Relaxed structures from a DFT study of these cases:
- a parallel bilayer of MoSe2 in AbA BcB stacking; at +2% biaxial strain, sites lettered from the bottom, anions in capitals
- a parallel bilayer of MoSe2 midway between AbA BcB and AbA CaC stacking; at +2% biaxial strain, sites lettered from the bottom, anions in capitals
- a parallel bilayer of MoSe2 in AbA AbA stacking; at +2% biaxial strain, sites lettered from the bottom, anions in capitals
- a parallel bilayer of MoSe2 sliding from AbA BcB to AbA CaC stacking; at +2% biaxial strain, sites lettered from the bottom, anions in capitals
- a parallel bilayer of MoSe2 with its upper layer shifted 1/6 of the cell's long diagonal from AbA AbA stacking; at +2% biaxial strain, sites lettered from the bottom, anions in capitals
- a parallel bilayer of MoSe2 with its upper layer shifted 5/12 of the cell's long diagonal from AbA AbA stacking; at +2% biaxial strain, sites lettered from the bottom, anions in capitals

They can include metastable forms, forms that only their symmetry keeps from distorting, and reference structures, such as a clean host or a free molecule. Many lattices were held, and may come from another functional.

A free-standing sheet (1 Mo and 2 Se atoms), relaxed in r2SCAN+rVV10:
3
Lattice="2.917 -1.6841 0 2.917 1.6841 0 0 0 18" pbc="T T F"
Se 0 0 7.361
Mo 1.945 0 9
Se 0 0 10.639

A free-standing sheet (2 Mo and 4 Se atoms), relaxed in r2SCAN+rVV10:
6
Lattice="2.917 -1.6841 0 2.917 1.6841 0 0 0 24" pbc="T T F"
Se 0 0 6.787
Mo 1.945 0 8.425
Se 0 0 10.065
Se 0 0 13.935
Mo 1.945 0 15.575
Se 0 0 17.213

A free-standing sheet (2 Mo and 4 Se atoms), relaxed in r2SCAN+rVV10 with the layers' lateral shift held:
6
Lattice="2.917 -1.6841 0 2.917 1.6841 0 0 0 24" pbc="T T F"
Se 0.003 0 6.921
Mo 1.945 0 8.56
Se 5.83 0 10.199
Se 0.976 0 13.801
Mo 2.917 0 15.44
Se 0.969 0 17.079

A free-standing sheet (2 Mo and 4 Se atoms), relaxed in r2SCAN+rVV10:
6
Lattice="2.917 -1.6841 0 2.917 1.6841 0 0 0 24" pbc="T T F"
Se 0 0 7.113
Mo 1.945 0 8.752
Se 0 0 10.392
Se 1.945 0 13.609
Mo 3.889 0 15.248
Se 1.945 0 16.887

A free-standing sheet (2 Mo and 4 Se atoms), relaxed in r2SCAN+rVV10 with the layers' lateral shift held:
6
Lattice="2.917 -1.6841 0 2.917 1.6841 0 0 0 24" pbc="T T F"
Se 5.832 0 7.08
Mo 1.945 0 8.718
Se 0.002 0 10.358
Se 2.429 0 13.642
Mo 4.376 0 15.281
Se 2.432 0 16.92

A free-standing sheet (2 Mo and 4 Se atoms), relaxed in r2SCAN+rVV10 with the layers' lateral shift held:
6
Lattice="2.917 -1.6841 0 2.917 1.6841 0 0 0 24" pbc="T T F"
Se 0 0 7.053
Mo 1.945 0 8.692
Se 0 0 10.331
Se 2.917 0 13.669
Mo 4.862 0 15.308
Se 2.917 0 16.947

A free-standing sheet (1 Mo and 2 Se atoms), relaxed in r2SCAN+rVV10:
3
Lattice="2.8966 -1.6841 0 2.8966 1.6841 0 0 0 18" pbc="T T F"
Se 5.792 0 7.357
Mo 1.933 0 9
Se 5.792 0 10.643

A free-standing sheet (1 Mo and 2 Se atoms), relaxed in r2SCAN+rVV10:
3
Lattice="2.9374 -1.6841 0 2.9374 1.6841 0 0 0 18" pbc="T T F"
Se 0.001 0 7.365
Mo 1.957 0 9
Se 0.001 0 10.635

A free-standing sheet (1 Mo and 2 Se atoms), relaxed in rev-vdW-DF2:
3
Lattice="2.9096 -1.6799 0 2.9096 1.6799 0 0 0 18" pbc="T T F"
Se 0 0 7.345
Mo 1.94 0 9
Se 0 0 10.655

A free-standing sheet (2 Mo and 4 Se atoms), relaxed in rev-vdW-DF2:
6
Lattice="2.9096 -1.6799 0 2.9096 1.6799 0 0 0 24" pbc="T T F"
Se 0 0 6.798
Mo 1.94 0 8.453
Se 0 0 10.111
Se 0 0 13.889
Mo 1.94 0 15.547
Se 0 0 17.202

A free-standing sheet (2 Mo and 4 Se atoms), relaxed in rev-vdW-DF2 with the layers' lateral shift held:
6
Lattice="2.9096 -1.6799 0 2.9096 1.6799 0 0 0 24" pbc="T T F"
Se 0.003 0 6.927
Mo 1.94 0 8.583
Se 5.815 0 10.24
Se 0.973 0 13.76
Mo 2.909 0 15.417
Se 0.967 0 17.073

A free-standing sheet (2 Mo and 4 Se atoms), relaxed in rev-vdW-DF2:
6
Lattice="2.9096 -1.6799 0 2.9096 1.6799 0 0 0 24" pbc="T T F"
Se 0 0 7.131
Mo 1.94 0 8.786
Se 0 0 10.444
Se 1.94 0 13.556
Mo 3.879 0 15.213
Se 1.94 0 16.869

A free-standing sheet (2 Mo and 4 Se atoms), relaxed in rev-vdW-DF2 with the layers' lateral shift held:
6
Lattice="2.9096 -1.6799 0 2.9096 1.6799 0 0 0 24" pbc="T T F"
Se 5.817 0 7.094
Mo 1.94 0 8.749
Se 0.002 0 10.407
Se 2.423 0 13.593
Mo 4.365 0 15.25
Se 2.426 0 16.906

A free-standing sheet (2 Mo and 4 Se atoms), relaxed in rev-vdW-DF2 with the layers' lateral shift held:
6
Lattice="2.9096 -1.6799 0 2.9096 1.6799 0 0 0 24" pbc="T T F"
Se 0 0 7.065
Mo 1.94 0 8.721
Se 0 0 10.378
Se 2.91 0 13.622
Mo 4.849 0 15.279
Se 2.909 0 16.935

A free-standing sheet (1 Mo and 2 Se atoms), relaxed in rev-vdW-DF2:
3
Lattice="2.8892 -1.6799 0 2.8892 1.6799 0 0 0 18" pbc="T T F"
Se 5.778 0 7.34
Mo 1.928 0 9
Se 5.778 0 10.66

A free-standing sheet (1 Mo and 2 Se atoms), relaxed in rev-vdW-DF2:
3
Lattice="2.93 -1.6799 0 2.93 1.6799 0 0 0 18" pbc="T T F"
Se 0.001 0 7.348
Mo 1.952 0 9
Se 0.001 0 10.652

A free-standing sheet (1 Mo and 2 Se atoms), relaxed in optB86b-vdW:
3
Lattice="2.9072 -1.6785 0 2.9072 1.6785 0 0 0 18" pbc="T T F"
Se 0 0 7.344
Mo 1.938 0 9
Se 0 0 10.656

A free-standing sheet (2 Mo and 4 Se atoms), relaxed in optB86b-vdW:
6
Lattice="2.9072 -1.6785 0 2.9072 1.6785 0 0 0 24" pbc="T T F"
Se 0 0 6.795
Mo 1.938 0 8.451
Se 0 0 10.108
Se 0 0 13.892
Mo 1.938 0 15.549
Se 0 0 17.205

A free-standing sheet (2 Mo and 4 Se atoms), relaxed in optB86b-vdW with the layers' lateral shift held:
6
Lattice="2.9072 -1.6785 0 2.9072 1.6785 0 0 0 24" pbc="T T F"
Se 0.003 0 6.922
Mo 1.939 0 8.578
Se 5.811 0 10.236
Se 0.973 0 13.764
Mo 2.907 0 15.422
Se 0.966 0 17.078

A free-standing sheet (2 Mo and 4 Se atoms), relaxed in optB86b-vdW:
6
Lattice="2.9072 -1.6785 0 2.9072 1.6785 0 0 0 24" pbc="T T F"
Se 0 0 7.124
Mo 1.938 0 8.78
Se 0 0 10.438
Se 1.938 0 13.563
Mo 3.876 0 15.22
Se 1.938 0 16.876

A free-standing sheet (2 Mo and 4 Se atoms), relaxed in optB86b-vdW with the layers' lateral shift held:
6
Lattice="2.9072 -1.6785 0 2.9072 1.6785 0 0 0 24" pbc="T T F"
Se 5.812 0 7.087
Mo 1.938 0 8.742
Se 0.002 0 10.401
Se 2.421 0 13.6
Mo 4.361 0 15.257
Se 2.424 0 16.914

A free-standing sheet (2 Mo and 4 Se atoms), relaxed in optB86b-vdW with the layers' lateral shift held:
6
Lattice="2.9072 -1.6785 0 2.9072 1.6785 0 0 0 24" pbc="T T F"
Se 0 0 7.059
Mo 1.938 0 8.715
Se 0 0 10.373
Se 2.908 0 13.627
Mo 4.845 0 15.285
Se 2.907 0 16.941

A free-standing sheet (1 Mo and 2 Se atoms), relaxed in optB86b-vdW:
3
Lattice="2.8868 -1.6785 0 2.8868 1.6785 0 0 0 18" pbc="T T F"
Se 5.773 0 7.34
Mo 1.926 0 9
Se 5.773 0 10.66

A free-standing sheet (1 Mo and 2 Se atoms), relaxed in optB86b-vdW:
3
Lattice="2.9275 -1.6785 0 2.9275 1.6785 0 0 0 18" pbc="T T F"
Se 0.001 0 7.348
Mo 1.95 0 9
Se 0.001 0 10.652

A free-standing sheet (1 Mo and 2 Se atoms), relaxed in LDA:
3
Lattice="2.8657 -1.6545 0 2.8657 1.6545 0 0 0 18" pbc="T T F"
Se 0 0 7.362
Mo 1.91 0 9
Se 0 0 10.638

A free-standing sheet (2 Mo and 4 Se atoms), relaxed in LDA:
6
Lattice="2.8657 -1.6545 0 2.8657 1.6545 0 0 0 24" pbc="T T F"
Se 0 0 6.827
Mo 1.91 0 8.465
Se 0 0 10.105
Se 0 0 13.895
Mo 1.91 0 15.535
Se 0 0 17.173

A free-standing sheet (2 Mo and 4 Se atoms), relaxed in LDA with the layers' lateral shift held:
6
Lattice="2.8657 -1.6545 0 2.8657 1.6545 0 0 0 24" pbc="T T F"
Se 0.003 0 6.982
Mo 1.911 0 8.62
Se 5.728 0 10.26
Se 0.958 0 13.74
Mo 2.866 0 15.38
Se 0.953 0 17.018

A free-standing sheet (2 Mo and 4 Se atoms), relaxed in LDA:
6
Lattice="2.8657 -1.6545 0 2.8657 1.6545 0 0 0 24" pbc="T T F"
Se 0 0 7.227
Mo 1.91 0 8.864
Se 0 0 10.506
Se 1.91 0 13.495
Mo 3.821 0 15.135
Se 1.91 0 16.774

A free-standing sheet (2 Mo and 4 Se atoms), relaxed in LDA with the layers' lateral shift held:
6
Lattice="2.8657 -1.6545 0 2.8657 1.6545 0 0 0 24" pbc="T T F"
Se 5.729 0 7.185
Mo 1.91 0 8.823
Se 0.002 0 10.464
Se 2.387 0 13.536
Mo 4.299 0 15.177
Se 2.389 0 16.815

A free-standing sheet (2 Mo and 4 Se atoms), relaxed in LDA with the layers' lateral shift held:
6
Lattice="2.8657 -1.6545 0 2.8657 1.6545 0 0 0 24" pbc="T T F"
Se 5.731 0 7.151
Mo 1.911 0 8.789
Se 0.001 0 10.43
Se 2.866 0 13.57
Mo 4.776 0 15.211
Se 2.865 0 16.849

A free-standing sheet (1 Mo and 2 Se atoms), relaxed in LDA:
3
Lattice="2.8457 -1.6545 0 2.8457 1.6545 0 0 0 18" pbc="T T F"
Se 5.69 0 7.358
Mo 1.899 0 9
Se 5.69 0 10.642

A free-standing sheet (1 Mo and 2 Se atoms), relaxed in LDA:
3
Lattice="2.8858 -1.6545 0 2.8858 1.6545 0 0 0 18" pbc="T T F"
Se 0.001 0 7.366
Mo 1.922 0 9
Se 0.001 0 10.634

A free-standing sheet (2 Mo and 4 Se atoms), relaxed in r2SCAN+rVV10 with the layers' lateral shift held:
6
Lattice="2.917 -1.6841 0 2.917 1.6841 0 0 0 24" pbc="T T F"
Se 2.917 1.68 6.999
Mo 1.945 -0.001 8.638
Se 2.917 -1.68 10.278
Se 2.917 0.417 13.722
Mo 4.862 0.422 15.362
Se 2.917 0.425 17.001
